Relaxed surfaces of Ba5Ru2O10 (P63/mmc)

Miller indices refer to the conventional cell with roughly a = 6.0 Å, c = 18.0 Å. A slab's termination, or an adsorbate's site, needn't be the most stable one. Unless it was free, the lattice is the bulk crystal's, which may come from another functional.

A (10-11) slab with CO added as an adsorbate (Ba40CO81Ru16), relaxed in r2SCAN with the first 41 atoms held:
138
Lattice="11.9354 0 0 2.9883 18.6235 0 0 0 25.7349" pbc="T T F"
O 7.441 1.435 7.298
O 10.426 1.366 7.293
Ba 8.969 3.637 7.332
O 11.989 3.694 7.318
O 5.896 3.827 7.279
Ba 14.248 17.665 7.349
O 1.326 1.142 7.371
O 4.604 1.247 7.381
Ba 2.951 3.544 7.366
O 3.053 10.492 7.367
O 8.875 10.487 7.365
Ba 9.559 17.757 7.4
O 11.943 8.429 7.517
Ba 11.934 10.766 7.473
Ba 5.975 11.002 7.693
Ba 2.611 7.866 7.974
Ba 9.313 7.884 7.983
Ru 11.9 1.992 8.294
Ru 5.976 2.117 8.287
O 11.899 17.192 8.389
O 10.504 5.746 8.636
O 4.54 5.968 8.598
O 7.348 5.989 8.567
O 1.472 5.706 8.656
Ba 11.911 14.707 8.696
Ba 5.964 14.975 8.745
O 2.925 15.228 8.721
O 8.985 15.208 8.703
O 10.301 12.592 8.847
O 4.363 12.63 8.859
O 7.565 12.615 8.856
O 13.575 12.605 8.852
Ru 5.956 4.786 9.032
Ru 11.935 4.619 9.102
Ru 2.975 11.091 9.141
Ru 8.958 11.095 9.141
O 4.64 3.173 9.439
O 7.31 3.236 9.403
O 1.301 3.015 9.502
O 10.581 3.088 9.478
O 5.85 16.975 9.935
O 11.744 0.444 9.506
O 6.1 0.612 9.549
O 4.404 9.869 9.581
O 7.531 9.864 9.577
O 10.318 9.916 9.645
O 1.621 9.909 9.653
Ba 2.991 0.815 9.812
Ba 8.958 0.875 9.821
Ru 2.98 13.73 9.923
Ru 8.935 13.703 9.89
Ba 5.967 7.899 10.037
Ba 11.93 7.816 10.125
Ba 3.175 16.966 10.814
Ba 8.835 16.953 10.843
O 11.933 5.025 10.948
O 5.964 5.305 10.903
O 7.53 14.421 10.933
O 10.356 14.459 10.922
Ba 2.917 4.902 11.012
Ba 9.007 4.907 10.985
O 2.984 12.003 11.008
O 8.936 11.997 11.005
O 4.345 14.46 11.023
O 13.534 14.53 10.989
Ba 11.927 11.89 11.302
Ba 5.949 11.906 11.392
O 9.648 7.188 11.535
O 2.247 7.158 11.637
Ba 5.964 2.428 11.873
Ba 11.939 2.459 11.959
O 8.943 2.292 12.279
O 3.007 2.362 12.325
Ba 2.912 9.421 12.288
Ba 8.997 9.432 12.272
O 11.916 9.375 12.332
O 13.323 18.365 12.318
O 10.577 18.465 12.255
O 7.383 18.594 12.315
O 5.957 8.941 12.374
O 4.573 18.513 12.394
Ba 6.109 16.006 12.452
Ba 11.772 15.958 12.457
Ba 11.922 6.579 13.081
Ba 5.977 6.404 13.287
O 8.858 16.018 13.264
Ru 3.01 0.644 13.419
Ru 8.955 0.551 13.363
Ba 2.979 13.448 13.46
Ba 8.901 13.544 13.475
O 10.29 4.407 13.621
O 1.617 4.428 13.661
O 7.508 4.389 13.714
O 5.841 13.69 13.696
O 4.398 4.479 13.782
O 4.625 11.038 13.823
O 7.277 11.094 13.799
O 13.289 11.307 13.838
O 10.602 11.395 13.809
O 12.139 13.963 13.869
Ru 8.945 3.199 14.131
Ru 2.988 3.252 14.2
Ru 5.966 9.481 14.242
Ru 11.912 9.796 14.182
O 7.591 1.659 14.43
O 10.294 1.696 14.411
O 1.655 1.741 14.494
O 4.38 1.728 14.491
Ba 8.946 18.052 14.517
Ba 3.024 18.243 14.549
O 1.404 8.639 14.602
O 10.444 8.672 14.572
O 6.009 17.747 14.597
O 11.941 17.687 14.582
O 4.56 8.292 14.69
O 7.388 8.305 14.663
Ru 5.95 12.171 14.949
Ru 11.947 12.394 15.045
O 3.087 15.749 14.991
Ba 2.486 6.422 15.361
Ba 9.458 6.425 15.395
Ba 5.987 3.303 15.644
Ba 11.93 3.529 15.749
O 11.899 5.926 15.75
O 8.93 3.776 15.932
Ba 2.931 10.69 15.928
Ba 8.987 10.795 15.886
O 4.488 12.863 15.923
O 7.322 13.039 15.86
Ba 5.379 15.175 15.901
O 2.978 3.84 15.977
O 6.014 10.465 15.964
O 11.85 10.659 15.989
O 10.578 13.224 15.958
Ba 12.701 15.341 16.003
O 13.421 12.974 16.064
C 8.245 1.731 17.247
O 9.237 1.234 17.481

A (10-11) slab with CO added as an adsorbate (Ba40CO81Ru16), relaxed in r2SCAN with the first 41 atoms held:
138
Lattice="11.9354 0 0 2.9883 18.6235 0 0 0 25.7349" pbc="T T F"
O 7.441 1.435 7.298
O 10.426 1.366 7.293
Ba 8.969 3.637 7.332
O 11.989 3.694 7.318
O 5.896 3.827 7.279
Ba 14.248 17.665 7.349
O 1.326 1.142 7.371
O 4.604 1.247 7.381
Ba 2.951 3.544 7.366
O 3.053 10.492 7.367
O 8.875 10.487 7.365
Ba 9.559 17.757 7.4
O 11.943 8.429 7.517
Ba 11.934 10.766 7.473
Ba 5.975 11.002 7.693
Ba 2.611 7.866 7.974
Ba 9.313 7.884 7.983
Ru 11.9 1.992 8.294
Ru 5.976 2.117 8.287
O 11.899 17.192 8.389
O 10.504 5.746 8.636
O 4.54 5.968 8.598
O 7.348 5.989 8.567
O 1.472 5.706 8.656
Ba 11.911 14.707 8.696
Ba 5.964 14.975 8.745
O 2.925 15.228 8.721
O 8.985 15.208 8.703
O 10.301 12.592 8.847
O 4.363 12.63 8.859
O 7.565 12.615 8.856
O 13.575 12.605 8.852
Ru 5.956 4.786 9.032
Ru 11.935 4.619 9.102
Ru 2.975 11.091 9.141
Ru 8.958 11.095 9.141
O 4.64 3.173 9.439
O 7.31 3.236 9.403
O 1.301 3.015 9.502
O 10.581 3.088 9.478
O 5.85 16.975 9.935
O 11.743 0.444 9.507
O 6.1 0.612 9.548
O 4.404 9.87 9.58
O 7.531 9.863 9.576
O 10.316 9.913 9.646
O 1.619 9.912 9.652
Ba 2.992 0.815 9.813
Ba 8.958 0.875 9.814
Ru 2.981 13.73 9.922
Ru 8.935 13.703 9.891
Ba 5.963 7.899 10.036
Ba 11.932 7.816 10.126
Ba 3.176 16.967 10.819
Ba 8.834 16.952 10.841
O 11.936 5.024 10.948
O 5.959 5.306 10.902
O 7.529 14.421 10.932
O 10.356 14.46 10.923
Ba 2.918 4.904 11.007
Ba 9.009 4.903 10.994
O 2.984 12.003 11.008
O 8.936 11.998 11.005
O 4.346 14.46 11.022
O 13.534 14.53 10.989
Ba 11.93 11.888 11.302
Ba 5.954 11.905 11.392
O 2.253 7.166 11.608
O 9.656 7.177 11.565
Ba 5.967 2.427 11.871
Ba 11.943 2.458 11.958
O 10.583 18.462 12.237
O 8.973 2.278 12.274
O 3.026 2.376 12.333
Ba 2.916 9.422 12.286
Ba 9.001 9.43 12.275
O 11.921 9.376 12.331
O 13.328 18.357 12.341
O 7.388 18.602 12.318
O 5.959 8.943 12.373
O 4.581 18.532 12.38
Ba 6.109 16.009 12.452
Ba 11.774 15.953 12.463
Ba 11.932 6.578 13.082
Ba 5.976 6.407 13.284
O 8.848 16.019 13.263
Ru 8.947 0.555 13.353
Ru 3.01 0.653 13.416
Ba 2.987 13.446 13.456
Ba 8.902 13.544 13.476
O 10.306 4.389 13.629
O 1.635 4.445 13.665
O 7.516 4.39 13.674
O 5.851 13.689 13.694
O 4.419 4.479 13.825
O 4.632 11.04 13.822
O 7.284 11.093 13.8
O 13.295 11.307 13.839
O 10.609 11.397 13.811
O 12.147 13.964 13.877
Ru 8.94 3.2 14.137
Ru 2.99 3.257 14.215
Ru 5.97 9.481 14.242
Ru 11.918 9.796 14.182
O 7.566 1.666 14.395
O 4.373 1.728 14.512
O 10.266 1.678 14.453
O 1.647 1.754 14.482
Ba 8.94 18.053 14.516
O 1.41 8.636 14.599
O 10.449 8.676 14.572
O 11.905 17.687 14.589
O 6 17.754 14.592
Ba 3.034 18.242 14.569
O 4.562 8.296 14.69
O 7.389 8.301 14.66
Ru 5.958 12.171 14.949
Ru 11.953 12.394 15.049
O 3.102 15.74 14.971
Ba 2.482 6.424 15.389
Ba 9.454 6.427 15.375
Ba 6.006 3.309 15.624
Ba 11.927 3.534 15.751
O 11.901 5.928 15.756
O 8.891 3.795 15.914
Ba 2.94 10.689 15.927
Ba 8.996 10.797 15.889
O 4.496 12.864 15.923
O 7.33 13.039 15.86
Ba 5.389 15.173 15.897
O 2.956 3.837 15.993
O 6.019 10.464 15.964
O 11.857 10.657 15.989
O 10.583 13.217 15.962
Ba 12.732 15.338 16.011
O 13.428 12.97 16.07
C 9.631 0.204 16.784
O 8.652 0.599 17.198

A (10-11) slab with H2O added as an adsorbate (Ba40H2O81Ru16), relaxed in r2SCAN with the first 41 atoms held:
139
Lattice="11.9354 0 0 2.9883 18.6235 0 0 0 25.7349" pbc="T T F"
O 7.441 1.435 7.298
O 10.426 1.366 7.293
Ba 8.969 3.637 7.332
O 11.989 3.694 7.318
O 5.896 3.827 7.279
Ba 14.248 17.665 7.349
O 1.326 1.142 7.371
O 4.604 1.247 7.381
Ba 2.951 3.544 7.366
O 3.053 10.492 7.367
O 8.875 10.487 7.365
Ba 9.559 17.757 7.4
O 11.943 8.429 7.517
Ba 11.934 10.766 7.473
Ba 5.975 11.002 7.693
Ba 2.611 7.866 7.974
Ba 9.313 7.884 7.983
Ru 11.9 1.992 8.294
Ru 5.976 2.117 8.287
O 11.899 17.192 8.389
O 10.504 5.746 8.636
O 4.54 5.968 8.598
O 7.348 5.989 8.567
O 1.472 5.706 8.656
Ba 11.911 14.707 8.696
Ba 5.964 14.975 8.745
O 2.925 15.228 8.721
O 8.985 15.208 8.703
O 10.301 12.592 8.847
O 4.363 12.63 8.859
O 7.565 12.615 8.856
O 13.575 12.605 8.852
Ru 5.956 4.786 9.032
Ru 11.935 4.619 9.102
Ru 2.975 11.091 9.141
Ru 8.958 11.095 9.141
O 4.64 3.173 9.439
O 7.31 3.236 9.403
O 1.301 3.015 9.502
O 10.581 3.088 9.478
O 5.85 16.975 9.935
O 11.748 0.442 9.504
O 6.095 0.612 9.551
O 1.614 9.919 9.647
O 4.404 9.871 9.579
O 7.531 9.861 9.576
O 10.311 9.909 9.646
Ba 2.992 0.807 9.752
Ba 8.963 0.857 9.809
Ru 2.984 13.727 9.925
Ru 8.932 13.704 9.893
Ba 5.954 7.901 10.041
Ba 11.936 7.821 10.124
Ba 3.197 16.96 10.812
O 11.94 5.023 10.948
O 5.951 5.298 10.904
O 7.52 14.42 10.924
O 10.347 14.47 10.933
Ba 8.826 16.946 10.868
Ba 2.914 4.925 10.976
Ba 9.003 4.912 10.993
O 2.986 12.005 11.008
O 8.934 12 11.005
O 4.35 14.46 11.024
O 13.538 14.534 10.985
Ba 11.947 11.894 11.315
Ba 5.96 11.901 11.399
O 2.266 7.196 11.512
O 9.663 7.161 11.611
Ba 6.033 2.391 11.855
Ba 11.884 2.463 11.951
O 10.605 18.425 12.214
O 8.96 2.258 12.253
O 3.086 2.451 12.319
Ba 2.924 9.426 12.283
Ba 9.006 9.432 12.276
O 11.927 9.373 12.327
O 13.345 18.345 12.327
O 4.603 18.606 12.343
O 4.392 0.027 12.35
O 5.955 8.923 12.374
Ba 11.817 15.939 12.448
Ba 6.103 15.978 12.479
Ba 11.94 6.587 13.084
Ru 3.003 0.808 13.33
Ba 5.955 6.393 13.296
O 8.707 16.017 13.273
Ru 8.946 0.521 13.351
Ba 3.027 13.468 13.512
Ba 8.903 13.542 13.493
O 7.496 4.351 13.648
O 10.297 4.373 13.602
O 1.67 4.519 13.679
O 5.892 13.652 13.686
O 4.644 11.023 13.82
O 7.301 11.055 13.801
O 13.309 11.299 13.833
O 10.621 11.389 13.809
O 12.151 13.957 13.875
O 4.41 4.528 14.023
Ru 8.936 3.174 14.11
Ru 5.973 9.459 14.244
Ru 11.927 9.793 14.178
Ru 2.962 3.307 14.29
O 7.563 1.634 14.385
O 10.266 1.671 14.426
O 1.592 1.824 14.406
Ba 3.019 18.226 14.538
O 4.314 1.738 14.56
O 1.416 8.621 14.588
O 10.455 8.676 14.568
O 11.925 17.662 14.572
O 5.824 17.783 14.589
O 4.552 8.287 14.692
O 7.381 8.259 14.658
Ba 8.957 17.972 14.654
Ru 5.972 12.142 14.949
Ru 11.969 12.385 15.044
O 3.095 15.754 14.97
Ba 9.416 6.433 15.32
Ba 2.452 6.45 15.474
H 6.285 17.875 15.464
Ba 6.059 3.268 15.643
Ba 11.867 3.546 15.762
O 11.869 5.934 15.751
O 8.876 3.783 15.889
Ba 2.957 10.676 15.926
Ba 9.016 10.796 15.903
O 4.523 12.829 15.929
O 7.356 12.994 15.863
O 6.024 10.432 15.966
O 11.876 10.646 15.987
O 10.597 13.197 15.96
Ba 5.569 15.147 16.014
Ba 12.751 15.33 16.017
O 2.803 3.814 16.06
O 13.449 12.961 16.059
O 7.256 17.188 16.689
H 7.336 17.604 17.551

A (10-11) slab with H2O added as an adsorbate (Ba40H2O81Ru16), relaxed in r2SCAN with the first 41 atoms held:
139
Lattice="11.9354 0 0 2.9883 18.6235 0 0 0 25.7349" pbc="T T F"
O 7.441 1.435 7.298
O 10.426 1.366 7.293
Ba 8.969 3.637 7.332
O 11.989 3.694 7.318
O 5.896 3.827 7.279
Ba 14.248 17.665 7.349
O 1.326 1.142 7.371
O 4.604 1.247 7.381
Ba 2.951 3.544 7.366
O 3.053 10.492 7.367
O 8.875 10.487 7.365
Ba 9.559 17.757 7.4
O 11.943 8.429 7.517
Ba 11.934 10.766 7.473
Ba 5.975 11.002 7.693
Ba 2.611 7.866 7.974
Ba 9.313 7.884 7.983
Ru 11.9 1.992 8.294
Ru 5.976 2.117 8.287
O 11.899 17.192 8.389
O 10.504 5.746 8.636
O 4.54 5.968 8.598
O 7.348 5.989 8.567
O 1.472 5.706 8.656
Ba 11.911 14.707 8.696
Ba 5.964 14.975 8.745
O 2.925 15.228 8.721
O 8.985 15.208 8.703
O 10.301 12.592 8.847
O 4.363 12.63 8.859
O 7.565 12.615 8.856
O 13.575 12.605 8.852
Ru 5.956 4.786 9.032
Ru 11.935 4.619 9.102
Ru 2.975 11.091 9.141
Ru 8.958 11.095 9.141
O 4.64 3.173 9.439
O 7.31 3.236 9.403
O 1.301 3.015 9.502
O 10.581 3.088 9.478
O 5.85 16.975 9.935
O 11.749 0.442 9.499
O 6.103 0.617 9.55
O 4.401 9.87 9.583
O 7.535 9.86 9.579
O 1.617 9.912 9.654
O 10.323 9.919 9.65
Ba 2.999 0.821 9.827
Ba 8.968 0.876 9.817
Ru 2.978 13.731 9.924
Ru 8.934 13.706 9.89
Ba 5.96 7.89 10.031
Ba 11.93 7.81 10.124
Ba 3.198 16.982 10.819
Ba 8.848 16.965 10.841
O 11.936 5.03 10.947
O 5.961 5.318 10.901
O 7.522 14.41 10.925
O 10.364 14.45 10.921
Ba 2.927 4.891 11.017
Ba 9.005 4.899 10.993
O 2.979 12.003 11.009
O 8.94 11.994 11.006
O 4.343 14.456 11.021
O 13.53 14.519 11.009
Ba 11.898 11.884 11.26
Ba 5.928 11.921 11.38
O 2.249 7.163 11.633
O 9.659 7.195 11.557
Ba 5.986 2.352 11.906
Ba 11.944 2.459 11.962
O 10.622 18.446 12.239
O 8.952 2.307 12.261
O 3.067 2.379 12.35
Ba 2.905 9.421 12.272
Ba 8.975 9.432 12.259
O 11.934 9.415 12.346
O 13.361 18.409 12.269
O 7.411 18.605 12.312
O 5.94 8.939 12.373
O 4.619 18.534 12.382
Ba 6.125 16.036 12.45
Ba 11.783 15.968 12.452
Ba 11.932 6.574 13.081
O 8.824 16.008 13.184
Ru 8.987 0.57 13.333
Ba 5.989 6.391 13.291
Ru 3.067 0.644 13.432
Ba 2.991 13.523 13.458
Ba 8.872 13.554 13.456
O 10.301 4.416 13.614
O 1.641 4.432 13.659
O 7.522 4.391 13.724
O 5.806 13.686 13.664
O 4.577 11.035 13.81
O 7.233 11.105 13.788
O 10.583 11.395 13.837
O 4.42 4.502 13.867
O 13.235 11.434 13.903
O 11.93 14.017 14.018
Ru 8.964 3.194 14.137
Ru 3.003 3.251 14.229
Ru 5.933 9.488 14.231
Ru 11.883 9.812 14.196
O 7.616 1.645 14.418
O 10.328 1.711 14.393
O 1.684 1.745 14.498
O 4.402 1.727 14.524
O 12.043 17.699 14.53
Ba 3.063 18.254 14.507
O 1.414 8.697 14.601
O 10.448 8.675 14.573
O 6.035 17.741 14.599
O 4.542 8.292 14.689
O 7.382 8.346 14.67
Ba 9.077 17.855 14.693
Ru 5.896 12.186 14.928
O 3.149 15.766 14.895
Ru 11.931 12.398 15.071
Ba 2.499 6.414 15.355
Ba 9.46 6.385 15.38
Ba 6.03 3.273 15.632
Ba 11.946 3.532 15.744
O 11.902 5.941 15.736
O 8.953 3.779 15.922
Ba 2.93 10.699 15.935
Ba 8.853 10.72 15.875
O 4.421 12.888 15.881
O 7.253 13.05 15.852
Ba 5.401 15.209 15.883
O 2.934 3.84 16.005
O 5.959 10.48 15.958
O 11.864 10.675 16.002
O 10.323 13.035 16.101
Ba 12.634 15.54 16.057
O 13.274 13.047 16.163
H 10.173 14 16.209
O 10.044 15.908 16.472
H 9.526 15.734 17.264

A (10-11) slab with H2O added as an adsorbate (Ba40H2O81Ru16), relaxed in r2SCAN with the first 41 atoms held:
139
Lattice="11.9354 0 0 2.9883 18.6235 0 0 0 25.7349" pbc="T T F"
O 7.441 1.435 7.298
O 10.426 1.366 7.293
Ba 8.969 3.637 7.332
O 11.989 3.694 7.318
O 5.896 3.827 7.279
Ba 14.248 17.665 7.349
O 1.326 1.142 7.371
O 4.604 1.247 7.381
Ba 2.951 3.544 7.366
O 3.053 10.492 7.367
O 8.875 10.487 7.365
Ba 9.559 17.757 7.4
O 11.943 8.429 7.517
Ba 11.934 10.766 7.473
Ba 5.975 11.002 7.693
Ba 2.611 7.866 7.974
Ba 9.313 7.884 7.983
Ru 11.9 1.992 8.294
Ru 5.976 2.117 8.287
O 11.899 17.192 8.389
O 10.504 5.746 8.636
O 4.54 5.968 8.598
O 7.348 5.989 8.567
O 1.472 5.706 8.656
Ba 11.911 14.707 8.696
Ba 5.964 14.975 8.745
O 2.925 15.228 8.721
O 8.985 15.208 8.703
O 10.301 12.592 8.847
O 4.363 12.63 8.859
O 7.565 12.615 8.856
O 13.575 12.605 8.852
Ru 5.956 4.786 9.032
Ru 11.935 4.619 9.102
Ru 2.975 11.091 9.141
Ru 8.958 11.095 9.141
O 4.64 3.173 9.439
O 7.31 3.236 9.403
O 1.301 3.015 9.502
O 10.581 3.088 9.478
O 5.85 16.975 9.935
O 11.744 0.444 9.504
O 6.098 0.607 9.541
O 4.404 9.87 9.59
O 7.528 9.867 9.58
O 1.616 9.915 9.655
O 10.318 9.919 9.652
Ba 3.001 0.822 9.822
Ba 8.955 0.876 9.819
Ru 2.978 13.731 9.921
Ru 8.936 13.705 9.888
Ba 11.923 7.799 10.13
Ba 5.971 7.883 10.063
Ba 3.179 16.974 10.811
Ba 8.842 16.966 10.841
O 11.934 5.034 10.947
O 5.964 5.313 10.902
O 7.526 14.415 10.933
O 10.355 14.452 10.922
Ba 2.922 4.903 11.021
Ba 9.004 4.898 10.993
O 2.982 12.005 11.008
O 8.934 11.998 11.007
O 4.349 14.452 11.024
O 13.534 14.524 10.991
Ba 11.915 11.896 11.299
Ba 5.951 11.967 11.357
O 9.619 7.205 11.519
O 2.237 7.174 11.598
Ba 5.971 2.452 11.911
Ba 11.943 2.462 11.953
O 9.001 2.242 12.234
O 10.585 18.447 12.237
O 3.004 2.343 12.313
Ba 2.847 9.426 12.263
Ba 9.012 9.446 12.259
O 11.912 9.37 12.34
O 13.328 18.304 12.317
O 7.383 18.581 12.317
O 6.02 8.961 12.428
Ba 6.12 16.037 12.445
Ba 11.77 15.969 12.447
O 4.579 18.506 12.395
Ba 11.904 6.556 13.113
Ru 8.964 0.531 13.349
O 8.864 16.023 13.262
Ru 3.018 0.646 13.424
Ba 5.997 6.369 13.358
Ba 2.95 13.479 13.451
Ba 8.908 13.569 13.469
O 7.592 4.36 13.604
O 10.361 4.354 13.593
O 1.661 4.443 13.666
O 4.439 4.432 13.692
O 5.849 13.735 13.712
O 4.597 11.082 13.766
O 7.249 11.132 13.831
O 13.276 11.309 13.848
O 10.585 11.383 13.813
O 12.115 13.952 13.855
Ru 8.991 3.153 14.09
Ru 3.029 3.244 14.187
Ru 5.852 9.628 14.216
Ru 11.897 9.777 14.194
O 10.327 1.643 14.394
O 7.609 1.654 14.382
O 1.675 1.742 14.503
O 4.393 1.724 14.476
Ba 8.959 18.085 14.512
Ba 3.035 18.242 14.527
O 1.397 8.633 14.616
O 10.434 8.656 14.582
O 5.997 17.737 14.607
O 11.922 17.665 14.581
O 4.543 8.388 14.687
O 7.404 8.408 14.828
Ru 5.932 12.241 14.97
Ru 11.927 12.397 15.037
O 3.052 15.748 14.997
Ba 2.469 6.385 15.424
Ba 9.423 6.293 15.475
H 7.005 7.798 15.484
Ba 6.082 3.468 15.682
Ba 11.948 3.485 15.735
O 11.937 5.882 15.792
O 9.005 3.706 15.878
Ba 2.873 10.724 15.949
Ba 9.022 10.815 15.902
O 4.445 12.921 15.893
O 7.281 13.065 15.913
O 10.543 13.219 15.942
Ba 5.342 15.258 15.897
O 3.051 3.848 15.956
O 5.88 10.521 15.971
O 11.835 10.663 15.996
Ba 12.658 15.363 15.986
O 6.583 6.061 16.11
O 13.389 12.987 16.067
H 6.053 6.526 16.763

A (10-11) slab with H2O added as an adsorbate (Ba40H2O81Ru16), relaxed in r2SCAN with the first 41 atoms held:
139
Lattice="11.9354 0 0 2.9883 18.6235 0 0 0 25.7349" pbc="T T F"
O 7.441 1.435 7.298
O 10.426 1.366 7.293
Ba 8.969 3.637 7.332
O 11.989 3.694 7.318
O 5.896 3.827 7.279
Ba 14.248 17.665 7.349
O 1.326 1.142 7.371
O 4.604 1.247 7.381
Ba 2.951 3.544 7.366
O 3.053 10.492 7.367
O 8.875 10.487 7.365
Ba 9.559 17.757 7.4
O 11.943 8.429 7.517
Ba 11.934 10.766 7.473
Ba 5.975 11.002 7.693
Ba 2.611 7.866 7.974
Ba 9.313 7.884 7.983
Ru 11.9 1.992 8.294
Ru 5.976 2.117 8.287
O 11.899 17.192 8.389
O 10.504 5.746 8.636
O 4.54 5.968 8.598
O 7.348 5.989 8.567
O 1.472 5.706 8.656
Ba 11.911 14.707 8.696
Ba 5.964 14.975 8.745
O 2.925 15.228 8.721
O 8.985 15.208 8.703
O 10.301 12.592 8.847
O 4.363 12.63 8.859
O 7.565 12.615 8.856
O 13.575 12.605 8.852
Ru 5.956 4.786 9.032
Ru 11.935 4.619 9.102
Ru 2.975 11.091 9.141
Ru 8.958 11.095 9.141
O 4.64 3.173 9.439
O 7.31 3.236 9.403
O 1.301 3.015 9.502
O 10.581 3.088 9.478
O 5.85 16.975 9.935
O 11.744 0.438 9.509
O 6.105 0.61 9.547
O 1.614 9.915 9.65
O 4.404 9.866 9.577
O 7.53 9.865 9.579
O 10.315 9.913 9.652
Ba 2.983 0.818 9.814
Ba 8.962 0.875 9.826
Ru 2.985 13.732 9.898
Ru 8.934 13.712 9.89
Ba 5.962 7.898 10.04
Ba 11.932 7.816 10.128
O 11.935 5.034 10.948
O 5.958 5.309 10.904
O 7.533 14.429 10.93
O 10.351 14.47 10.932
Ba 3.182 16.967 10.9
Ba 8.813 16.959 10.868
Ba 2.916 4.916 11.004
Ba 9.015 4.902 11.005
O 2.986 11.987 10.997
O 8.935 11.998 11.005
O 4.367 14.44 10.98
O 13.531 14.512 10.971
Ba 11.902 11.887 11.274
Ba 6 11.901 11.364
O 2.243 7.191 11.582
O 9.65 7.177 11.615
Ba 5.977 2.439 11.868
Ba 11.937 2.463 11.967
O 4.411 0.044 12.309
O 8.96 2.29 12.297
Ba 2.917 9.421 12.285
Ba 9 9.437 12.289
O 10.588 18.47 12.268
O 1.608 0.005 12.375
O 3.046 2.452 12.35
O 5.989 8.96 12.385
O 11.911 9.398 12.35
Ba 11.827 15.99 12.427
O 13.335 18.401 12.351
Ba 6.052 16.043 12.47
Ba 11.933 6.596 13.092
Ba 5.997 6.425 13.286
Ba 3.015 13.344 13.29
O 8.785 16.041 13.303
Ru 8.96 0.562 13.386
Ru 3.026 0.72 13.414
Ba 8.894 13.576 13.435
O 10.307 4.413 13.631
O 5.951 13.657 13.618
O 7.517 4.401 13.689
O 1.641 4.504 13.686
O 4.647 11.064 13.791
O 7.305 11.095 13.832
O 13.283 11.347 13.838
O 10.615 11.441 13.826
O 4.413 4.56 13.879
O 12.13 14.032 13.877
O 3.521 15.864 13.878
Ru 8.951 3.213 14.152
Ru 2.997 3.318 14.238
Ru 11.917 9.834 14.196
Ru 5.967 9.501 14.254
O 7.59 1.677 14.447
O 10.291 1.71 14.454
O 1.655 1.813 14.493
O 4.39 1.796 14.52
Ba 8.929 18.105 14.505
O 1.414 8.685 14.612
O 10.443 8.732 14.608
O 11.929 17.668 14.594
O 6.045 17.83 14.598
O 4.549 8.326 14.679
O 7.376 8.324 14.703
H 3.109 15.728 14.743
Ba 3.071 18.359 14.677
Ru 5.964 12.208 14.915
Ru 11.969 12.457 15.035
Ba 2.491 6.468 15.409
Ba 9.443 6.454 15.366
Ba 6.023 3.356 15.634
Ba 11.926 3.591 15.764
O 11.891 5.981 15.759
O 4.478 12.983 15.808
O 8.908 3.829 15.926
Ba 2.952 10.779 15.922
Ba 9.007 10.853 15.896
O 7.306 13.094 15.874
Ba 5.526 15.215 15.872
O 2.938 3.882 16.022
O 5.961 10.517 15.967
O 11.891 10.733 15.994
O 13.422 13.108 16.035
O 10.599 13.297 15.981
Ba 12.332 15.367 16.112
O 3.002 16.366 16.586
H 3.006 16.393 17.547
